Relaxed structures from a DFT study of a free-standing (101) film of 6 cation layers cut from tetragonal (P42/nmc) HfO2; indexed on a 3.6 × 3.6 × 5.2 Å cell, bare, doped with 2 In for Hf and 1 O vacancy per 45 Å² cell

They can include metastable forms, forms that only their symmetry keeps from distorting, and reference structures, such as a clean host or a free molecule. Many lattices were held, and may come from another functional. Learned potentials proposed many of the starting structures, and made any amorphous part.

A film (22 Hf, 2 In and 47 O atoms), relaxed in r2SCAN+rVV10:
71
Lattice="7.1306 0 0 3.5653 6.2695 0 0 0 30.7" pbc="T T F"
O 6.564 5.971 7.016
O 7.087 0.304 7.11
O 9.087 3.486 7.232
O 5.311 3.462 7.644
Hf 1.866 1.111 7.893
Hf 7.325 4.374 7.974
Hf 3.541 4.62 8.023
Hf 5.634 1.444 8.224
O 8.878 5.698 8.684
O 3.593 1.64 8.813
O 7.405 2.32 8.782
O 4.855 5.888 9.167
O 3.077 3.986 9.913
O 7.079 4.553 9.993
O 5.622 1.44 10.294
Hf 8.995 5.517 10.843
Hf 3.758 2.322 10.923
O 1.788 1.573 10.952
Hf 7.217 2.668 11.029
Hf 5.538 5.732 11.125
O 5.321 3.707 11.6
O 3.835 0.293 11.674
O 3.562 5.891 11.801
O 8.425 3.978 12.09
O 6.624 2 12.886
O 3.518 2.56 12.96
O 5.597 5.74 13.27
Hf 5.406 3.543 13.786
Hf 7.318 0.352 13.913
O 8.894 5.876 13.921
Hf 3.618 0.683 14.002
Hf 9.094 3.76 14.079
O 1.739 1.747 14.574
O 3.81 4.582 14.631
O 7.113 3.929 14.742
O 4.842 2.007 15.058
O 3.029 0.04 15.86
O 7.08 0.586 15.934
O 9.145 3.765 16.227
Hf 1.823 1.572 16.774
Hf 7.304 4.649 16.841
O 5.321 3.917 16.859
Hf 5.492 1.81 17.039
Hf 3.607 4.973 16.976
O 8.843 6.05 17.491
O 7.351 2.62 17.598
O 3.531 1.969 17.724
O 1.229 0.043 18.052
O 3.036 4.35 18.836
O 7.057 4.897 18.87
O 5.555 1.802 19.207
Hf 8.913 5.905 19.647
O 1.723 1.939 19.836
Hf 3.694 2.656 19.903
Hf 7.153 3.056 19.885
Hf 5.423 6.08 20.053
O 5.25 4.022 20.426
O 3.738 0.581 20.554
O 6.958 0.135 20.75
O 8.473 4.402 20.947
O 6.99 2.593 21.863
O 3.46 2.832 21.969
O 5.359 5.979 22.158
In 5.306 3.777 22.702
Hf 7.119 0.692 22.795
Hf 8.751 3.723 22.857
In 3.429 0.695 23.033
O 3.019 5.083 23.415
O 5.295 1.467 23.454
O 7.141 4.745 23.57
O 1.555 1.796 23.684

A film (22 Hf, 2 In and 47 O atoms), relaxed in r2SCAN+rVV10:
71
Lattice="7.1306 0 0 3.5653 6.2695 0 0 0 31.5" pbc="T T F"
O 3.004 1.806 6.999
O 6.993 1.06 7.406
O 4.845 4.269 7.449
O 8.669 4.053 7.809
Hf 4.744 2.158 7.901
Hf 3.133 5.475 8.125
O 4.716 0.143 8.273
Hf 1.507 2.04 8.291
Hf 6.795 4.924 8.372
O 1.776 0.002 8.973
O 6.515 3.013 9.021
O 3.458 2.623 9.354
O 10.191 5.638 10.09
O 7.181 5.053 10.442
O 1.274 1.957 10.53
Hf 5.032 6.114 11.019
O 5.317 1.699 11.173
Hf 6.806 3.105 11.184
Hf 3.417 2.677 11.358
O 4.897 4.141 11.382
Hf 8.743 6.013 11.554
O 3.097 0.708 12.057
O 9.054 3.94 12.055
O 7.149 0.226 12.434
O 6.792 3.331 13.204
O 3.756 2.753 13.593
O 8.501 5.883 13.639
Hf 8.759 3.766 14.116
Hf 3.386 0.833 14.32
O 5.487 5.648 14.259
Hf 7.147 0.339 14.443
O 1.482 1.801 14.477
Hf 5.353 3.686 14.644
O 5.633 1.588 15.136
O 3.227 4.687 15.178
O 7.327 4.135 15.56
O 3.374 0.998 16.313
O 0.355 0.445 16.694
O 5.084 3.55 16.732
Hf 5.376 1.445 17.202
O 2.1 3.326 17.404
Hf 3.559 4.792 17.436
Hf 7.318 4.288 17.562
O 8.782 5.752 17.582
Hf 1.94 1.363 17.765
O 5.78 5.525 18.246
O 6.953 2.361 18.293
O 3.94 1.79 18.641
O 3.538 5.004 19.444
O 1.675 1.225 19.849
O 7.653 4.389 19.79
Hf 5.507 5.394 20.326
O 5.854 1.018 20.576
Hf 3.931 1.942 20.629
Hf 7.306 2.494 20.576
O 5.385 3.43 20.714
Hf 9.204 5.321 20.893
O 3.559 0.006 21.342
O 2.402 3.219 21.255
O 4.144 5.75 21.876
O 7.381 2.77 22.589
O 4.072 2.089 22.804
O 8.982 5.109 22.956
Hf 2.268 3.031 23.311
In 3.861 0.115 23.649
Hf 3.953 5.954 23.843
In 5.68 2.95 23.875
O 1.858 1.199 24.115
O 5.964 4.977 24.144
O 5.93 0.931 24.467
O 3.596 4.044 24.501

A film (22 Hf, 2 In and 47 O atoms), relaxed in r2SCAN+rVV10:
71
Lattice="7.1306 0 0 3.5653 6.2695 0 0 0 30.6" pbc="T T F"
O 7.624 6.002 6.995
O 7.099 0.336 7.088
O 5.099 3.519 7.209
O 8.875 3.494 7.622
Hf 5.19 1.143 7.872
Hf 6.861 4.405 7.95
Hf 3.515 4.652 8.001
Hf 1.421 1.476 8.202
O 5.308 5.73 8.661
O 3.462 1.672 8.79
O 6.781 2.352 8.76
O 9.333 5.92 9.146
O 3.98 4.017 9.891
O 7.106 4.585 9.969
O 1.432 1.472 10.272
Hf 5.19 5.55 10.819
O 5.268 1.604 10.931
Hf 3.297 2.354 10.903
Hf 6.969 2.701 11.004
Hf 8.646 5.763 11.103
O 3.219 0.325 11.65
O 8.864 3.738 11.577
O 3.492 5.922 11.778
O 5.762 4.011 12.067
O 7.561 2.032 12.862
O 3.536 2.592 12.939
O 8.586 5.772 13.246
Hf 8.776 3.571 13.766
Hf 6.866 0.381 13.882
O 5.288 5.91 13.887
Hf 3.432 0.714 13.983
Hf 5.096 3.802 14.053
O 5.32 1.783 14.539
O 3.242 4.611 14.607
O 7.073 3.961 14.73
O 2.21 2.039 15.043
O 4.028 0.061 15.832
O 7.112 0.606 15.907
O 5.044 3.821 16.205
Hf 5.237 1.627 16.709
O 8.869 3.957 16.865
Hf 6.893 4.678 16.851
Hf 3.449 5.017 16.939
Hf 1.575 1.843 17.042
O 6.834 2.643 17.547
O 5.358 6.072 17.488
O 3.548 2.026 17.662
O 5.795 0.108 18.021
O 3.943 4.489 18.839
O 7.141 4.956 18.913
O 1.529 1.761 19.214
Hf 5.273 5.898 19.647
In 3.403 2.722 19.868
In 7.043 2.973 19.943
O 5.296 1.848 20.033
Hf 8.756 6.084 19.959
O 8.938 4.079 20.598
O 0.103 0.158 20.803
O 3.285 0.416 20.804
O 5.501 4.325 21.017
O 7.337 2.652 22.136
O 3.37 2.7 22.166
O 8.826 5.977 22.175
Hf 8.898 4.01 22.607
Hf 3.578 0.738 22.83
Hf 7.039 0.695 22.767
Hf 5.334 3.747 22.875
O 3.657 4.879 23.416
O 1.74 0.895 23.548
O 6.99 4.852 23.467
O 5.335 1.76 23.605

A film (22 Hf, 2 In and 47 O atoms), relaxed in r2SCAN+rVV10:
71
Lattice="7.1306 0 0 3.5653 6.2695 0 0 0 30.4" pbc="T T F"
O 3.527 0.233 7.025
O 7.084 0.234 7.017
O 5.326 3.661 7.207
O 8.886 3.658 7.207
Hf 3.539 4.608 7.843
Hf 7.103 4.606 7.839
Hf 1.772 1.392 7.936
Hf 5.337 1.384 7.938
O 3.545 2.289 8.512
O 7.111 2.28 8.52
O 5.306 5.779 8.74
O 8.885 5.774 8.746
O 3.54 4.406 9.91
O 7.093 4.408 9.901
O 1.766 1.622 10.141
O 5.324 1.625 10.144
Hf 3.543 2.519 10.74
Hf 7.112 2.519 10.74
Hf 5.326 5.622 10.787
Hf 8.892 5.625 10.796
O 3.542 0.224 11.376
O 7.11 0.234 11.367
O 5.324 3.733 11.63
O 8.878 3.738 11.622
O 3.507 2.333 12.816
O 7.13 2.333 12.823
O 5.322 5.863 13.112
O 8.895 5.858 13.098
Hf 3.547 0.463 13.689
Hf 7.105 0.466 13.691
Hf 5.329 3.612 13.697
Hf 8.892 3.571 13.694
O 3.538 4.433 14.295
O 7.116 4.446 14.285
O 5.316 1.725 14.519
O 1.756 1.716 14.609
O 3.605 0.294 15.744
O 7.029 0.289 15.741
O 5.334 3.827 16.006
O 8.889 3.854 16.088
Hf 5.328 1.558 16.55
Hf 3.561 4.695 16.637
Hf 7.099 4.704 16.644
Hf 1.767 1.613 16.682
O 3.584 2.435 17.224
O 7.074 2.42 17.239
O 5.32 5.94 17.392
O 8.876 6.031 17.581
O 3.572 4.643 18.717
O 7.067 4.635 18.722
O 1.774 1.637 18.987
O 5.323 1.657 19.409
Hf 5.324 5.774 19.451
Hf 8.886 5.835 19.615
In 3.519 2.704 19.675
In 7.142 2.687 19.665
O 8.889 3.91 20.419
O 0.136 0.172 20.565
O 3.38 0.159 20.572
O 5.312 4.075 20.723
O 3.373 2.522 21.906
O 7.271 2.525 21.9
O 8.891 5.823 21.958
Hf 8.888 3.863 22.392
Hf 3.601 0.559 22.567
Hf 7.046 0.562 22.565
Hf 5.322 3.579 22.625
O 3.669 4.714 23.195
O 6.978 4.712 23.195
O 1.758 0.77 23.301
O 5.325 1.611 23.383

A film (22 Hf, 2 In and 47 O atoms), relaxed in r2SCAN+rVV10:
71
Lattice="7.1306 0 0 3.5653 6.2695 0 0 0 30.6" pbc="T T F"
O 3.559 0.294 6.989
O 7.098 0.294 6.986
O 5.328 3.734 7.155
O 8.891 3.693 7.185
Hf 3.551 4.663 7.807
Hf 7.103 4.662 7.807
Hf 5.325 1.41 7.884
Hf 1.761 1.474 7.917
O 3.566 2.347 8.486
O 7.086 2.343 8.489
O 5.326 5.832 8.7
O 8.895 5.824 8.706
O 3.53 4.469 9.874
O 7.129 4.469 9.872
O 5.322 1.63 10.125
O 1.763 1.697 10.083
Hf 3.56 2.572 10.702
Hf 7.091 2.569 10.7
Hf 5.321 5.659 10.744
Hf 8.89 5.696 10.77
O 7.14 0.293 11.347
O 3.504 0.284 11.359
O 5.332 3.782 11.55
O 8.895 3.758 11.573
O 3.661 2.381 12.796
O 7.013 2.381 12.796
O 8.894 5.97 13.007
O 5.311 5.812 13.089
Hf 8.88 3.602 13.594
Hf 3.51 0.476 13.654
Hf 7.125 0.491 13.671
Hf 5.318 3.612 13.674
O 3.46 4.515 14.226
O 7.171 4.523 14.188
O 1.777 1.715 14.346
O 5.353 1.7 14.645
O 0.23 0.306 15.806
O 3.303 0.289 15.779
O 8.843 3.68 15.892
O 5.333 4.093 15.85
Hf 1.786 1.649 16.492
Hf 3.459 4.63 16.504
Hf 7.154 4.646 16.517
Hf 5.328 1.501 16.686
O 3.624 2.589 16.979
O 7.094 2.434 17.239
O 8.837 5.813 17.239
O 2.136 1.014 18.385
O 6.479 4.608 18.4
O 3.85 4.943 18.483
O 5.218 1.68 18.825
O 8.781 3.64 19.312
In 3.423 2.562 19.449
Hf 6.884 2.847 19.467
In 9.151 5.743 19.453
Hf 5.336 5.779 19.698
O 7.257 0.788 20.159
O 7.3 6.155 20.333
O 5.201 3.745 20.492
O 2.963 2.175 21.502
O 7.338 2.895 21.513
O 9.309 5.589 21.854
O 5.301 5.905 21.911
Hf 3.873 0.32 22.262
Hf 7.234 0.945 22.272
Hf 5.519 3.823 22.534
Hf 9.094 3.532 22.72
O 5.365 1.691 22.841
O 7.226 4.78 23.274
O 3.775 4.001 23.442
O 1.263 1.882 23.614

A film (22 Hf, 2 In and 47 O atoms), relaxed in r2SCAN+rVV10:
71
Lattice="7.1306 0 0 3.5653 6.2695 0 0 0 30.6" pbc="T T F"
O 7.675 5.972 7.004
O 7.15 0.309 7.099
O 5.149 3.489 7.219
O 8.926 3.465 7.636
Hf 5.24 1.115 7.881
Hf 6.911 4.377 7.961
Hf 3.566 4.624 8.012
Hf 1.471 1.448 8.215
O 5.359 5.701 8.671
O 3.513 1.642 8.802
O 6.83 2.324 8.772
O 9.383 5.893 9.156
O 4.034 3.987 9.901
O 7.155 4.558 9.979
O 1.482 1.443 10.284
Hf 5.241 5.521 10.831
O 5.319 1.576 10.947
Hf 3.347 2.328 10.915
Hf 7.019 2.674 11.014
Hf 8.693 5.736 11.111
O 8.914 3.713 11.584
O 3.269 0.299 11.659
O 3.54 5.891 11.785
O 5.815 3.983 12.079
O 7.619 2.006 12.871
O 3.584 2.569 12.948
O 8.633 5.741 13.257
Hf 8.824 3.551 13.775
Hf 6.914 0.356 13.881
O 5.337 5.883 13.892
Hf 3.48 0.687 13.992
Hf 5.147 3.774 14.068
O 5.364 1.752 14.548
O 3.291 4.589 14.623
O 7.121 3.933 14.736
O 2.28 2.027 15.057
O 4.044 0.045 15.853
O 7.178 0.589 15.888
O 5.086 3.783 16.224
Hf 5.279 1.591 16.724
O 8.922 3.924 16.879
Hf 6.937 4.642 16.881
Hf 3.494 5.001 16.932
Hf 1.616 1.811 17.031
O 6.895 2.598 17.511
O 5.377 6.052 17.512
O 3.601 1.978 17.765
O 5.878 0.08 17.964
O 3.977 4.4 18.856
O 7.101 4.868 18.925
O 1.595 1.804 19.205
Hf 5.307 5.883 19.666
Hf 3.431 2.677 19.86
In 8.843 6.067 19.933
O 5.302 1.919 19.965
In 7.083 2.965 19.967
O 9.036 4.046 20.578
O 3.25 0.536 20.78
O 0.234 0.239 20.863
O 5.504 4.334 21.034
O 3.423 2.732 22.088
O 7.36 2.7 22.158
O 8.866 5.983 22.193
Hf 8.951 4.03 22.599
Hf 7.081 0.719 22.789
Hf 3.611 0.757 22.805
Hf 5.383 3.78 22.9
O 3.695 4.888 23.439
O 7.009 4.903 23.47
O 1.787 0.966 23.559
O 5.346 1.793 23.596

A film (22 Hf, 2 In and 47 O atoms), relaxed in r2SCAN+rVV10:
71
Lattice="7.1306 0 0 3.5653 6.2695 0 0 0 30.7" pbc="T T F"
O 8.977 4.216 7.011
O 3.759 0.539 7.278
O 7.094 0.581 7.272
O 5.483 3.635 7.31
Hf 1.877 1.383 7.975
Hf 5.421 1.692 7.966
Hf 3.531 4.728 8.046
Hf 7.289 4.707 8.03
O 3.397 2.694 8.548
O 7.53 2.693 8.639
O 5.404 5.781 8.645
O 8.991 5.727 9.024
O 5.432 2.021 9.997
O 1.937 1.473 10.159
O 3.884 4.52 10.231
O 6.93 4.519 10.263
Hf 3.611 2.534 10.813
Hf 7.338 2.54 10.784
Hf 5.411 5.798 10.879
Hf 9.012 5.593 11.053
O 7.094 0.564 11.327
O 9.035 3.622 11.542
O 3.72 0.365 11.588
O 4.33 2.548 12.641
O 5.02 5.435 12.81
O 7.037 2.664 12.887
O 9.211 5.808 13.122
Hf 7.33 0.679 13.68
O 2.085 1.582 13.672
Hf 3.908 0.713 13.779
In 8.86 3.685 13.874
In 5.455 3.714 13.984
O 7.176 5.004 14.452
O 5.554 1.518 14.757
O 3.52 4.154 14.835
O 0.729 0.337 15.623
O 3.421 0.733 16.003
O 8.321 3.258 15.998
O 5.607 3.679 16.267
Hf 7.22 4.944 16.607
Hf 3.756 4.848 16.698
Hf 5.186 1.68 16.82
O 9.113 5.836 16.816
Hf 1.739 1.596 16.95
O 3.486 2.842 17.447
O 5.43 5.741 17.73
O 6.957 1.83 17.845
O 7.721 4.432 18.603
O 4.651 1.145 18.902
O 3.32 4.84 19.027
O 1.919 1.582 19.144
Hf 3.539 2.808 19.593
Hf 7.21 2.727 19.683
O 5.437 3.702 19.773
Hf 8.745 5.727 19.84
Hf 5.076 5.801 19.773
O 6.95 0.712 20.41
O 8.895 3.573 20.706
O 6.851 6.021 20.781
O 4 2.257 21.539
O 6.828 2.703 21.914
O 4.575 5.305 21.884
O 8.961 5.689 22.028
Hf 6.957 0.728 22.48
Hf 3.582 0.479 22.674
Hf 8.61 3.688 22.722
Hf 5.012 3.547 22.794
O 1.716 1.449 23.066
O 6.932 4.758 23.447
O 5.255 1.423 23.583
O 3.235 3.806 23.689

A film (22 Hf, 2 In and 47 O atoms), relaxed in r2SCAN+rVV10:
71
Lattice="7.1306 0 0 3.5653 6.2695 0 0 0 30.8" pbc="T T F"
O 4.201 6.147 7.012
O 3.668 0.477 7.102
O 8.797 3.661 7.222
O 5.447 3.641 7.635
Hf 1.76 1.291 7.886
Hf 3.432 4.548 7.96
Hf 7.219 4.793 8.02
Hf 5.123 1.621 8.214
O 9.013 5.877 8.667
O 7.162 1.825 8.801
O 3.352 2.497 8.765
O 5.915 6.071 9.17
O 7.699 4.16 9.914
O 3.675 4.722 9.973
O 5.12 1.612 10.287
Hf 8.898 5.701 10.823
O 1.852 1.762 10.945
Hf 7.003 2.491 10.926
Hf 3.543 2.852 11.009
Hf 5.231 5.925 11.121
O 6.935 0.465 11.592
O 5.441 3.888 11.559
O 7.217 6.057 11.843
O 2.383 4.191 12.113
O 4.117 2.192 12.887
O 7.264 2.781 12.953
O 5.185 5.922 13.274
Hf 5.335 3.74 13.715
Hf 3.461 0.505 13.941
In 7.154 0.861 14.024
O 8.952 6.033 14.041
Hf 8.827 3.941 14.061
O 2.028 1.933 14.582
O 6.936 4.666 14.663
O 3.72 4.29 14.825
O 5.729 2.269 15.078
O 0.363 0.499 16.149
O 3.501 0.537 16.11
O 8.809 3.794 16.25
Hf 1.928 1.799 16.731
Hf 5.427 1.604 16.922
Hf 3.482 4.816 16.874
In 7.151 4.814 16.976
O 3.863 2.817 17.159
O 9.028 5.964 17.579
O 7.077 2.581 17.725
O 5.269 5.15 17.803
O 2.348 1.365 18.713
O 3.043 4.368 19.071
O 5.133 1.646 19.19
O 7.337 4.699 19.256
Hf 8.947 5.905 19.74
Hf 6.924 2.665 19.841
Hf 5.47 5.845 19.765
O 7.287 0.588 19.899
Hf 3.45 2.614 19.927
O 5.252 3.839 20.486
O 3.544 0.429 20.794
O 8.691 2.934 20.867
O 9.373 5.425 21.68
O 6.433 2.186 21.982
O 5.078 5.822 22.014
O 3.668 2.558 22.102
Hf 5.228 3.859 22.575
Hf 3.314 0.546 22.811
Hf 8.981 3.614 22.776
Hf 6.851 0.437 22.906
O 7.114 4.594 23.177
O 1.641 1.619 23.538
O 3.52 4.54 23.684
O 5.067 0.71 23.788

A film (22 Hf, 2 In and 47 O atoms), relaxed in r2SCAN+rVV10:
71
Lattice="7.1306 0 0 3.5653 6.2695 0 0 0 30.4" pbc="T T F"
O 8.926 4.051 6.992
O 3.703 0.427 7.24
O 7.02 0.429 7.238
O 5.362 3.548 7.286
Hf 1.796 1.296 7.921
Hf 5.362 1.592 7.946
Hf 3.489 4.598 8.008
Hf 7.234 4.598 8.007
O 3.329 2.561 8.541
O 7.393 2.559 8.544
O 5.36 5.705 8.628
O 8.928 5.574 8.982
O 5.36 1.893 9.991
O 1.799 1.426 10.114
O 3.889 4.363 10.231
O 6.838 4.366 10.23
Hf 3.507 2.407 10.779
Hf 7.218 2.405 10.777
Hf 5.361 5.738 10.813
Hf 8.924 5.512 11.002
O 3.669 0.334 11.298
O 7.052 0.335 11.28
O 8.926 3.542 11.558
O 3.884 2.409 12.767
O 6.843 2.402 12.768
O 5.357 5.785 12.906
O 8.933 5.883 13.067
Hf 3.598 0.476 13.823
Hf 7.132 0.475 13.825
In 8.931 3.635 13.803
In 5.364 3.569 13.91
O 1.801 1.647 14.443
O 3.559 4.598 14.438
O 7.169 4.601 14.429
O 5.36 1.52 14.72
O 3.437 0.34 15.865
O 7.286 0.345 15.864
O 8.928 3.731 16.226
O 5.366 3.792 16.184
Hf 1.799 1.549 16.742
Hf 3.58 4.706 16.718
Hf 7.149 4.705 16.718
Hf 5.365 1.565 16.776
O 3.611 2.403 17.361
O 7.118 2.4 17.366
O 8.93 5.934 17.524
O 5.359 5.908 17.635
O 3.525 4.539 18.802
O 7.2 4.541 18.8
O 1.8 1.776 19.003
O 5.363 1.711 19.095
Hf 3.576 2.642 19.626
Hf 7.152 2.642 19.627
Hf 5.364 5.737 19.69
Hf 8.929 5.736 19.678
O 3.556 0.369 20.286
O 7.172 0.37 20.284
O 5.364 3.848 20.482
O 8.925 3.828 20.532
O 3.609 2.481 21.679
O 7.115 2.479 21.681
O 5.363 5.934 21.932
O 8.93 5.978 21.865
Hf 3.583 0.595 22.48
Hf 7.146 0.593 22.479
Hf 5.363 3.638 22.567
Hf 8.928 3.647 22.588
O 3.566 4.592 23.216
O 7.16 4.592 23.216
O 1.798 1.744 23.377
O 5.359 1.735 23.408
